Relaxed structures: In0.125Ga0.875Sb/In0.3125Al0.5625Ga0.125Sb on GaSb(001)

Each layer is strained to the substrate's lattice, and an alloy is one quasirandom cell.

A superlattice of the two layers (Al13Ga22In13Sb48), relaxed in r2SCAN:
96
Lattice="8.6394 0 0 0 8.6394 0 0 0 37.9144" pbc="T T T"
Ga 0.05 4.371 0.747
Ga 4.28 4.357 0.799
In 0.04 8.609 0.788
Ga 4.263 8.602 0.812
Sb 6.496 4.415 2.233
Sb 6.39 8.543 2.332
Sb 2.153 4.345 2.373
Sb 2.235 8.626 2.475
Ga 2.176 2.188 3.926
In 6.477 2.185 3.887
Ga 6.466 6.454 3.906
Ga 2.172 6.459 3.962
Sb 0.082 2.161 5.514
Sb 4.249 2.172 5.53
Sb 4.332 6.462 5.472
Sb 8.627 6.478 5.451
Ga 0.009 4.333 7.006
Ga 4.313 4.33 7.009
Ga 0.01 8.625 7.008
Ga 4.312 8.625 7.012
Sb 6.483 0.002 8.534
Sb 2.172 4.333 8.521
Sb 6.469 4.318 8.507
Sb 2.158 8.627 8.549
Ga 2.175 2.178 10.047
Ga 6.466 2.178 10.047
Ga 2.174 6.462 10.049
Ga 6.464 6.462 10.046
Sb 8.638 2.253 11.541
Sb 0.009 6.389 11.526
Sb 4.322 2.161 11.599
Sb 4.308 6.478 11.585
Ga 4.313 4.328 13.118
In 0.014 8.633 13.138
Ga 4.307 8.63 13.117
Ga 0.014 4.331 13.159
Sb 6.46 4.394 14.644
Sb 2.189 4.309 14.696
Sb 6.381 8.557 14.703
Sb 2.258 0.013 14.755
Ga 2.201 6.471 16.224
Ga 2.21 2.17 16.272
In 6.438 2.168 16.307
Ga 6.435 6.465 16.273
Sb 0.021 6.482 17.695
Sb 0.11 2.16 17.828
Sb 4.291 6.53 17.834
Sb 4.216 2.095 17.967
In 0.059 4.365 19.49
In 0.049 8.596 19.498
Al 4.263 8.593 19.513
In 4.265 4.356 19.556
Sb 6.399 8.554 21.072
Sb 6.501 4.399 21.166
Sb 2.234 8.611 21.233
Sb 2.141 4.337 21.329
Al 6.477 6.499 22.732
Al 2.162 2.136 22.791
In 6.476 2.134 22.754
Al 2.164 6.496 22.836
Sb 4.36 6.482 24.327
Sb 8.602 6.491 24.329
Sb 0.07 2.155 24.413
Sb 4.246 2.155 24.412
Al 4.335 4.342 25.897
Ga 8.623 4.346 25.907
Al 4.336 8.615 25.903
Al 8.622 8.619 25.912
Sb 2.165 4.412 27.404
Sb 2.16 8.544 27.391
Sb 6.478 0.004 27.472
Sb 6.473 4.31 27.483
In 2.169 2.149 29.022
Ga 6.465 2.145 29.023
Al 2.17 6.491 29.023
Al 6.47 6.489 29.029
Sb 0.011 6.482 30.525
Sb 8.543 2.16 30.614
Sb 4.31 6.574 30.577
Sb 4.411 2.068 30.665
In 4.323 4.347 32.233
In 8.638 4.351 32.301
Al 4.327 8.612 32.28
In 8.638 8.611 32.306
Sb 6.387 8.535 33.931
Sb 2.255 0.017 33.951
Sb 2.194 4.303 34.001
Sb 6.449 4.426 33.983
Al 2.204 2.156 35.546
Al 2.197 6.484 35.486
In 6.44 2.154 35.558
Al 6.435 6.488 35.592
Sb 0.034 6.422 37.004
Sb 0.091 2.237 37.121
Sb 4.273 6.485 37.14
Sb 4.233 2.154 37.251
